Relaxed structures: amorphous Zr67B17N16

A learned potential made each cell by melting and quenching, and DFT then relaxed it at 0 K.

A cell of the glass, with its volume free (B16N16Zr65), relaxed in r2SCAN:
97
Lattice="11.884 0 0 0 11.884 0 0 0 11.884" pbc="T T T"
Zr 1.089 8.256 0.231
B 8.955 1.913 0.292
N 0.408 6.009 0.31
Zr 8.808 4.278 0.358
Zr 5.53 4.577 0.387
Zr 4.425 7.743 0.583
Zr 2.77 10.994 0.588
Zr 11.309 10.942 0.677
Zr 7.482 7.047 0.764
N 10.816 8.85 0.929
Zr 5.972 10.456 1.032
Zr 0.165 3.403 1.12
Zr 3.349 2.26 1.156
Zr 10.465 6.735 1.242
Zr 6.69 1.802 1.413
N 2.687 7.126 1.498
N 5.72 6.327 1.794
N 1.214 10.153 1.831
B 2.412 4.215 1.95
N 8.779 5.694 2.182
Zr 8.689 9.936 2.235
Zr 9.713 1.469 2.544
Zr 1.037 6.147 2.544
N 10.556 11.249 2.774
Zr 7.109 4.63 2.941
Zr 3.941 5.684 2.93
Zr 2.557 8.887 3.017
Zr 11.462 9.104 3.051
Zr 0.814 0.259 3.158
N 11.561 2.547 3.198
Zr 5.903 8.011 3.269
Zr 4.323 11.406 3.292
B 2.953 1.439 3.421
N 11.011 6.909 3.374
B 6.485 10.261 3.418
N 7.166 2.417 3.509
Zr 10.383 4.616 3.683
Zr 8.87 7.293 3.77
Zr 1.623 3.345 3.916
Zr 4.969 2.657 4.198
Zr 7.205 0.364 4.294
B 7.598 9.488 4.45
Zr 10.012 11.33 4.943
B 3.114 10.146 5.173
Zr 0.154 7.064 5.311
Zr 11.122 2.235 5.39
Zr 8.119 2.979 5.443
Zr 5.832 5.843 5.436
B 7.16 8.066 5.4
Zr 2.489 0.715 5.636
Zr 3.245 7.482 5.693
Zr 5.551 10.179 5.76
N 10.002 4.034 5.948
Zr 0.708 9.851 6.012
Zr 9.21 9.033 6.265
Zr 8.867 5.928 6.447
N 1.753 6.086 6.547
B 1.31 2.714 6.604
Zr 3.104 4.345 6.662
B 9.463 1.08 6.802
Zr 11.777 4.918 6.988
Zr 4.752 1.272 7.446
B 4.552 6.318 7.428
N 11.078 10.209 7.478
Zr 0.127 0.636 7.599
Zr 7.312 0.638 7.57
Zr 3.118 10.077 7.572
B 2.473 2.09 7.721
Zr 6.247 4.223 7.717
Zr 6.318 8.14 7.668
B 3.969 7.805 8.02
Zr 9.636 3.256 8.208
Zr 10.819 7.81 8.249
N 10.023 5.621 8.37
B 5.374 10.769 8.385
Zr 1.893 6.928 8.516
Zr 9.44 10.924 8.623
B 8.588 8.528 8.696
Zr 0.983 3.325 9.085
Zr 8.187 6.163 9.522
Zr 0.368 10.246 9.555
Zr 2.248 0.736 9.843
Zr 4.096 3.243 9.795
Zr 4.897 6.32 9.776
Zr 3.642 9.375 10.03
B 6.41 4.47 10.063
Zr 6.693 9.378 10.113
Zr 7.423 2.366 10.183
Zr 11.134 5.514 10.35
Zr 5.197 0.275 10.501
Zr 10.97 1.413 10.611
N 10.369 11.03 10.608
Zr 9.7 8.773 10.941
B 1.831 2.835 11.183
N 9.295 6.42 11.327
Zr 8.376 11.66 11.456
Zr 2.415 5.327 11.726

A cell of the glass, with its volume free (B18N16Zr69), relaxed in r2SCAN:
103
Lattice="12.1121 0 0 0 12.1121 0 0 0 12.1121" pbc="T T T"
Zr 11.343 5.83 0.029
B 1.461 4.717 0.141
N 9.453 2.04 0.311
Zr 7.278 10.622 0.347
Zr 8.306 4.354 0.425
Zr 4.546 8.87 0.385
Zr 2.469 2.414 0.567
B 0.272 3.669 0.657
Zr 11.553 1.255 1.107
Zr 5.193 0.679 1.352
Zr 11.098 10.284 1.474
B 6.479 2.705 1.738
Zr 2.05 11.27 1.69
N 0.608 2.923 1.921
Zr 8.801 6.795 1.94
Zr 8.494 1.205 1.971
Zr 5.443 6.417 1.999
B 3.238 1.154 2.471
Zr 1.601 4.933 2.515
N 0.188 11.92 2.63
Zr 10.721 3.967 2.724
Zr 2.382 8.074 2.703
Zr 8.417 9.351 2.98
Zr 11.485 7.56 3.182
B 6.557 1.868 3.298
Zr 7.361 4.335 3.277
Zr 4.426 3.119 3.361
Zr 1.243 1.633 3.514
N 10.393 1.985 3.471
N 10.639 9.683 3.564
N 2.767 9.971 3.746
N 5.508 5.159 3.908
Zr 4.92 9.233 3.922
Zr 10.331 11.967 3.876
Zr 7.041 11.692 3.987
Zr 0.659 10.369 4.214
Zr 3.64 11.95 4.347
B 12.047 5.352 4.434
B 1.318 6.429 4.407
Zr 3.779 6.258 4.535
Zr 6.875 6.994 4.776
Zr 8.574 2.298 4.87
Zr 9.644 5.871 5.031
N 5.416 11.226 5.362
Zr 9.873 9.101 5.524
Zr 11.519 2.511 5.554
Zr 2.379 8.64 5.908
Zr 5.436 4.315 6.064
Zr 1.865 4.61 6.217
Zr 12.011 7.083 6.341
Zr 6.055 1.119 6.364
Zr 6.828 9.922 6.454
Zr 3.215 2.118 6.592
Zr 9.23 12.022 6.688
Zr 0.984 12.063 6.679
Zr 5.216 7.295 6.904
B 9.766 2.475 7.049
Zr 4.012 11.128 7.151
Zr 8.079 4.518 7.298
N 8.832 9.844 7.309
B 9.985 6.248 7.439
B 0.987 2.587 7.535
N 1.128 8.104 7.813
Zr 11.2 4.312 7.893
N 4.471 0.972 8.034
B 3.895 4.584 8.011
Zr 8.389 7.79 8.144
Zr 10.84 10.12 8.335
Zr 2.748 6.666 8.538
Zr 11.391 1.227 8.692
N 0.539 11.426 8.727
Zr 8.353 1.846 8.767
Zr 5.29 2.779 8.948
Zr 1.927 9.727 8.887
N 9.563 11.988 8.88
Zr 5.06 8.849 9.235
Zr 11.931 7.057 9.33
Zr 5.897 5.71 9.355
Zr 7.882 10.423 9.353
Zr 2.467 0.972 9.472
Zr 5.539 11.959 9.655
B 3.785 4.584 9.781
Zr 1.341 3.946 9.913
Zr 9.142 5.64 9.95
N 11.336 5.001 10.009
B 7.388 3.812 10.18
B 3.093 8.34 10.542
B 3.541 3.063 10.592
Zr 10.487 3.1 10.911
N 6.117 9.746 10.858
Zr 0.17 11.086 10.883
B 0.488 1.575 10.959
Zr 9.612 0.037 11.065
B 4.505 1.719 11.104
Zr 9.954 8.612 11.256
Zr 3.469 10.992 11.267
Zr 7.119 7.584 11.416
Zr 7.201 1.664 11.463
Zr 3.208 6.091 11.703
B 1.508 0.516 11.805
N 9.106 6.527 11.926
Zr 5.392 3.93 11.96
Zr 1.162 8.445 12.048

A cell of the glass, with its volume free (B16N16Zr65), relaxed in r2SCAN:
97
Lattice="11.8667 0 0 0 11.8667 0 0 0 11.8667" pbc="T T T"
Zr 10.18 6.459 0.019
Zr 1.186 5.07 0.099
Zr 8.185 9.737 0.25
Zr 2.763 10.88 0.17
Zr 6.801 6.956 0.321
N 8.277 5.533 0.475
Zr 3.596 6.798 0.787
Zr 8.407 3.451 0.916
Zr 1.1 8.33 0.876
Zr 1.085 1.334 1.039
Zr 4.011 2.019 1.136
N 10.061 10.28 1.221
B 5.086 11.774 1.184
B 6.135 3.091 1.386
B 6.733 11.26 1.486
Zr 5.19 9.36 1.643
Zr 9.228 0.34 1.824
Zr 11.035 3.304 1.842
B 7.425 8.216 2.358
Zr 5.216 4.892 2.559
Zr 0.243 10.718 2.611
Zr 2.043 3.913 2.698
Zr 9.865 8.717 2.698
N 11.042 1.008 2.817
N 2.523 1.785 2.765
Zr 0.019 6.377 2.802
B 7.132 3.565 2.904
Zr 8.575 5.664 2.889
Zr 6.421 1.312 3.017
N 0.27 8.566 3.041
Zr 3.243 11.581 3.1
N 4.376 9.479 3.572
Zr 2.464 8.434 3.662
Zr 7.458 10.167 3.848
N 8.286 0.475 3.926
Zr 0.708 1.671 4.121
Zr 9.22 2.622 4.125
Zr 5.714 7.57 4.082
Zr 10.176 11.371 4.636
Zr 3.806 2.458 4.743
N 9.407 9.25 4.737
N 1.766 3.563 4.846
Zr 11.648 4.762 5.018
Zr 6.669 4.276 5.15
Zr 3.07 5.493 5.082
N 1.298 6.794 5.095
B 9.043 4.86 5.325
Zr 8.519 7.311 5.428
Zr 11.536 8.367 5.417
Zr 4.682 10.199 5.474
B 6.646 8.954 5.868
Zr 1.374 11.127 5.887
Zr 7.442 0.773 6.052
N 11.155 10.471 6.408
B 5.726 2.48 6.462
Zr 2.451 8.168 6.69
Zr 1.3 2.663 6.914
Zr 8.898 9.777 6.882
Zr 4.023 0.921 7.208
Zr 9.776 3.553 7.233
Zr 10.594 0.603 7.317
N 3.447 6.2 7.27
Zr 5.418 7.392 7.295
Zr 1.257 5.739 7.404
Zr 4.243 4.092 7.582
N 0.339 7.712 7.578
Zr 7.144 5.28 7.894
Zr 10.245 6.674 7.987
Zr 5.948 10.48 7.97
Zr 11.776 9.705 8.301
N 11.364 2.27 8.367
Zr 6.821 2.402 8.645
Zr 3.111 10.033 8.824
Zr 8.097 11.508 9.301
Zr 11.842 4.137 9.362
Zr 7.998 8.115 9.378
B 10.473 11.398 9.47
Zr 1.028 0.708 9.644
Zr 3.537 6.399 9.573
B 9.71 9.818 9.641
B 6.035 6.656 9.725
Zr 0.752 7.423 9.845
Zr 4.5 0.616 10.133
Zr 8.632 4.769 10.1
B 10.373 8.326 10.127
Zr 2.732 3.166 10.308
Zr 10.054 1.779 10.376
Zr 5.372 9.082 10.516
B 1.512 9.563 10.527
B 2.891 8.542 10.851
Zr 5.473 4.369 11.075
N 2.655 1.144 11.266
B 0.139 2.916 11.379
B 10.674 3.984 11.394
N 3.358 5.004 11.393
Zr 11.284 10.352 11.399
Zr 6.862 1.208 11.73

A cell of the glass, with its volume free (B18N16Zr69), relaxed in r2SCAN:
103
Lattice="12.086 0 0 0 12.086 0 0 0 12.086" pbc="T T T"
B 11.796 4.372 0.139
Zr 6.665 11.15 0.146
Zr 2.755 3.682 0.515
N 9.246 6.92 0.48
Zr 1.175 6.367 0.602
N 8.833 10.336 0.671
N 7.437 3.267 0.752
Zr 5.502 4.616 0.908
Zr 9.651 2.823 0.958
Zr 10.636 8.92 1.08
Zr 3.532 10.226 1.091
N 4.713 0.118 1.311
N 1.771 1.655 1.324
Zr 0.882 11.622 1.38
B 6.014 9.151 1.476
Zr 6.216 1.71 1.603
Zr 4.188 7.44 1.615
Zr 9.993 12.073 1.623
Zr 7.189 6.894 1.927
Zr 10.434 5.852 2.019
Zr 0.599 3.534 2.373
Zr 8.199 9.613 2.732
Zr 3.332 1.362 2.84
N 0.509 5.76 2.803
B 4.843 3.401 2.93
Zr 7.805 4.052 2.934
Zr 5.511 11.202 3.03
Zr 2.784 5.412 3.092
Zr 0.722 7.895 3.19
B 10.345 8.205 3.363
Zr 11.324 10.431 3.824
Zr 8.072 0.189 3.972
Zr 10.256 2.771 4.101
N 9.632 4.827 4.167
Zr 2.754 10.516 4.295
Zr 0.65 1.071 4.357
Zr 5.506 5.349 4.413
Zr 5.53 8.516 4.415
N 4.278 0.15 4.481
Zr 8.621 6.742 4.457
N 6.931 10.276 4.499
Zr 5.865 1.952 4.739
N 0.255 3.261 4.653
Zr 11.854 5.389 4.932
Zr 2.467 3.763 5.221
B 8.471 1.914 5.414
B 0.928 9.438 5.55
Zr 2.701 7.523 5.653
B 0.843 11.182 5.748
Zr 10.937 8.195 5.803
N 4.088 9.38 5.842
Zr 10.301 0.065 5.953
Zr 3.059 0.945 6.148
Zr 8.37 4.228 6.073
Zr 5.468 11.18 6.087
Zr 8.232 9.675 6.194
B 9.657 2.259 6.583
B 8.911 7.23 6.738
N 5.394 1.208 6.83
B 0.584 0.332 6.941
Zr 11.992 2.864 6.952
Zr 6.686 6.47 7.115
Zr 5.369 3.423 7.218
B 1.137 5.177 7.185
Zr 7.616 1.166 7.429
Zr 2.493 10.084 7.395
Zr 11.631 10.303 7.763
Zr 10.359 5.683 7.919
Zr 3.682 5.855 7.92
Zr 5.04 8.704 7.863
B 9.613 3.185 7.969
N 2.897 7.929 7.977
Zr 2.597 3.067 8.12
B 9.336 10.998 8.088
Zr 0.824 7.399 8.234
N 5.692 5.156 8.67
Zr 10.552 0.985 8.838
Zr 4.789 0.843 8.887
Zr 9.297 8.463 8.867
Zr 7.642 4.303 9.042
Zr 7.172 10.773 9.122
Zr 1.509 0.336 9.321
B 0.595 2.534 9.442
Zr 1.155 4.867 9.948
Zr 4.558 3.855 10.13
Zr 10.431 3.561 10.203
Zr 3.886 10.445 10.29
B 2.126 2.563 10.39
Zr 5.856 6.67 10.366
Zr 3.126 7.661 10.362
B 5.89 9.133 10.383
N 0.933 7.18 10.496
Zr 0.442 9.38 10.725
N 10.341 8.865 10.826
Zr 9.727 11.015 10.831
Zr 7.541 1.861 10.894
Zr 10.84 6.704 10.947
B 9.909 1.343 11.267
Zr 0.252 1.873 11.742
Zr 8.019 8.538 11.699
Zr 3.504 0.937 11.803
Zr 8.193 5.107 11.826
B 5.349 8.861 11.954

A cell of the glass, with its volume free (B16N16Zr65), relaxed in r2SCAN:
97
Lattice="11.8727 0 0 0 11.8727 0 0 0 11.8727" pbc="T T T"
Zr 2.932 1.722 0.402
Zr 8.788 8.165 0.418
B 1.202 11.826 0.518
Zr 5.719 9.018 0.695
Zr 7.805 5.094 0.832
Zr 8.108 11.216 0.863
Zr 2 4.814 0.983
Zr 11.377 9.915 1.039
Zr 10.985 0.972 1.125
Zr 4.865 0.032 1.418
Zr 6.159 2.89 1.632
Zr 4.837 6.19 1.55
Zr 10.798 4.111 1.905
N 0.538 6.082 1.975
N 7.59 9.389 1.973
Zr 2.163 7.909 2.235
B 3.88 9.767 2.187
N 9.953 11.379 2.359
Zr 10.593 7.116 2.644
Zr 2.142 11.339 2.709
Zr 1.145 2.314 2.831
B 4.626 8.366 2.833
N 3.2 1.395 2.955
N 10.791 2.097 2.998
Zr 8.559 1.289 3.177
Zr 7.005 7.677 3.246
Zr 3.462 3.706 3.279
Zr 6.158 10.482 3.453
B 7.193 3.153 3.666
Zr 9.148 9.92 3.65
Zr 5.307 1.424 4.039
Zr 11.435 0.081 4.138
Zr 8.442 5.129 4.132
Zr 1.047 5.586 4.105
N 2.047 7.694 4.455
Zr 4.133 6.758 4.589
B 9.421 7.636 4.557
N 7.209 0.351 4.68
Zr 0.02 8.806 4.663
Zr 10.674 3.074 4.916
Zr 5.594 4.343 4.874
Zr 3.318 9.63 4.885
N 1.603 11.018 4.875
B 1.188 3.188 5.123
B 6.64 6.469 5.274
B 8.077 7.32 5.446
Zr 2.705 1.1 5.537
N 10.554 10.451 5.543
Zr 7.792 2.483 5.906
N 9.168 4.371 6.056
Zr 10.593 6.163 6.071
B 0.428 4.267 6.275
Zr 2.875 4.138 6.415
Zr 6.235 11.524 6.449
Zr 1.88 7.58 6.669
Zr 6.267 8.384 6.702
Zr 9.304 9.018 6.784
Zr 10.055 0.37 6.857
Zr 0.783 10.577 6.902
Zr 7.635 5.563 7.223
B 11.505 8 7.396
Zr 0.724 2.125 7.53
N 3.058 2.257 7.553
Zr 5.333 2.828 7.908
Zr 10.078 3.537 7.932
Zr 4.318 5.966 7.963
N 7.684 8.001 8.298
Zr 3.85 9.279 8.256
Zr 0.692 5.6 8.435
B 5.617 0.327 8.613
Zr 8.001 1.041 8.615
Zr 3.331 0.549 8.84
N 6.045 5.056 8.852
B 10.52 1.392 9.097
B 2.061 10.447 9.104
Zr 9.59 7.383 9.228
Zr 2.691 3.566 9.526
Zr 0.455 8.863 9.531
Zr 7.663 4.034 9.741
Zr 6.617 10.285 9.703
Zr 6.465 7.072 9.878
Zr 0.492 0.071 10.04
Zr 9.707 10.655 10.203
B 4.725 8.737 10.4
N 7.895 0.132 10.637
Zr 3.015 6.936 10.645
B 1.216 5.191 10.702
Zr 5.953 1.347 10.778
Zr 0.355 2.855 10.78
Zr 10.4 4.869 10.753
B 8.483 6.177 10.83
N 10.536 8.69 10.845
Zr 5.01 4.427 10.961
Zr 8.995 2.021 11.246
Zr 2.879 10.173 11.441
N 6.956 3.261 11.567
Zr 0.018 7.014 11.829

A cell of the glass, with its volume free (B18N16Zr69), relaxed in r2SCAN:
103
Lattice="12.1113 0 0 0 12.1113 0 0 0 12.1113" pbc="T T T"
N 8.787 0.941 0.12
Zr 3.789 5.543 0.169
Zr 11.547 10.084 0.289
B 5.772 10.45 0.296
Zr 0.625 4.187 0.383
Zr 0.983 7.345 0.44
Zr 4.022 8.695 0.747
Zr 10.828 1.442 0.804
N 7.944 3.867 0.975
Zr 6.94 8.478 1.005
Zr 3.804 11.789 1.045
Zr 9.021 10.945 1.178
Zr 10.031 7.597 1.347
B 5.522 1.451 1.632
Zr 9.861 4.407 1.807
B 1.945 9.544 1.753
Zr 7.962 1.862 1.932
Zr 6.007 4.116 1.996
N 10.954 11.574 2.002
Zr 3.03 2.557 2.051
B 12.024 5.739 2.328
Zr 0.87 11.664 2.58
B 2.642 8.218 2.744
Zr 6.481 11.263 2.672
N 10.035 2.463 2.804
B 8.127 9.232 2.824
Zr 2.373 5.678 2.914
Zr 4.988 7.135 2.923
Zr 0.251 3.04 3.176
B 10.656 6.146 3.32
Zr 0.35 8.305 3.331
Zr 8.131 6.858 3.437
B 4.238 4.116 3.53
Zr 10.182 0.582 3.849
Zr 3.568 10.209 3.861
Zr 5.2 1.665 4.128
B 10.499 7.375 4.395
Zr 9.713 9.593 4.516
Zr 2.294 0.993 4.58
N 5.566 11.434 4.578
Zr 7.945 3.116 4.749
Zr 6.529 9.14 4.757
Zr 0.295 5.7 5.039
B 12.11 1.083 5.1
Zr 5.522 5.372 5.123
Zr 2.753 3.721 5.342
Zr 2.72 7.628 5.33
Zr 10.856 3.171 5.569
N 9.073 1.615 5.669
Zr 7.55 12.048 5.76
Zr 9.323 5.786 5.862
Zr 0.63 11.006 5.902
N 3.255 9.77 6.037
N 7.363 4.393 6.307
B 3.447 1.688 6.528
Zr 11.705 8.13 6.477
Zr 4.567 11.474 6.515
N 6.486 10.057 6.745
Zr 5.602 2.978 6.942
Zr 10.321 0.832 7.242
Zr 5.074 8.468 7.23
Zr 1.029 2.06 7.331
Zr 8.234 8.413 7.351
B 1.395 7.002 7.636
N 11.064 2.913 7.74
B 3.319 2.964 7.697
Zr 3.567 5.5 7.693
Zr 6.957 5.976 7.726
N 0.208 9.83 7.823
Zr 10.142 10.287 7.795
Zr 8.863 3.573 7.933
Zr 2.31 9.358 7.948
Zr 11.769 5.167 7.97
B 9.304 6.016 8.524
Zr 7.022 10.702 8.725
Zr 3.38 0.91 8.988
Zr 6.622 1.43 8.953
B 4.391 3.066 9.035
Zr 0.396 11.599 9.221
N 1.294 1.566 9.479
Zr 12.004 8.415 9.612
B 8.177 6.716 9.748
B 8.318 4.989 9.778
Zr 11.454 2.574 9.888
Zr 2.22 3.785 9.918
Zr 5.858 4.642 9.919
Zr 2.564 7.06 9.912
Zr 5.864 7.882 10.046
Zr 4.612 10.585 10.303
Zr 9.518 12.067 10.326
Zr 9.045 8.8 10.666
Zr 10.442 5.681 10.768
B 6.958 10.053 11.169
Zr 8.601 3.024 11.251
N 1.791 5.563 11.304
Zr 2.025 9.963 11.262
N 11.025 7.877 11.501
Zr 1.621 1.159 11.615
Zr 4.657 2.436 11.609
Zr 6.73 0.339 11.695
N 10.669 3.58 11.837
N 5.562 4.446 11.972
Zr 7.545 5.815 12.047
